RbKWO4 (I-4)

This crystal was derived from RbLiWO4 (I-4; itself a constructed crystal) by replacing Li by K.

How was it computed?
The geometry is from PBEsol (VASP, 520 eV cutoff) under symmetry constraints. Single-point runs followed with the hybrid HSE06 (VASP). Values from the machine-learned potential CHGNet 0.3.0 follow a separate relaxation.

Computing times, on virtual CPUs of a shared AMD EPYC server
Method | k-points | One run
PBEsol (VASP) | 6×6×6 | 67 s on 1 CPU
r2SCAN (VASP) | 6×6×6 | 6.2 min on 2 CPUs
OFR2 (VASP) | 6×6×6 | 2.5 min on 4 CPUs
DD-RSH-CAM (VASP) | 3×3×3 | 2.8 min on 8 CPUs
HSE06 (VASP) | 3×3×3 | 1.8 min on 12 CPUs
CHGNet 0.3.0 | n/a | under 1 s on 1 CPU
One run is the wall time to compute the 7-atom cell from scratch, at fixed geometry with those k-points, plus any analysis of its bands, orbitals and charges, which differs between methods. One run of DD-RSH-CAM (VASP) leaves out the run for its permittivity. Semilocal runs correct the energies, forces and stresses of HSE06 (VASP) for a coarse k-mesh, and a single run's time leaves them out.

The cell's proportions changed by 26% as it relaxed. A machine-learned potential finds that this structure, once disturbed, distorts and gains at least 46 meV per atom. Spin-orbit coupling is left out of the properties listed below, though the crystal holds W. The HSE06 k-mesh is coarse, which can put its gap about 0.05 eV off.

What does the calculation predict?
Property | Method and value
Band gap (eV) | PBEsol gives 4.60, HSE06 gives 6.13
Formation energy (eV/atom) | PBEsol gives −2.141
Volume per atom (Å³) | PBEsol gives 23.48, CHGNet 0.3.0 gives 24.35
Harmonic-mean electron mass (m_e) | PBEsol gives 0.680, HSE06 gives 0.674
Long-wavelength refractive index | PBEsol gives 1.53

In PBEsol the gap is indirect; the valence edge is mainly O p; the conduction edge is mainly O s and Rb s. The hybrid DD-RSH-CAM in the program VASP disagrees on the band gap, giving 8.99 eV.

What is known of its stability?
At 0 K, PBEsol finds it unstable against strain.

Where are the atoms?
{"space_group": "I-4 (No. 82)", "abc_angstrom": [6.74, 6.74, 7.238], "angles": [90, 90, 90], "sites": [["K", "2d", 0.5, 0, 0.25], ["O", "8g", 0.164, 0.1402, 0.3548], ["Rb", "2a", 0, 0, 0], ["W", "2b", 0, 0, 0.5]]}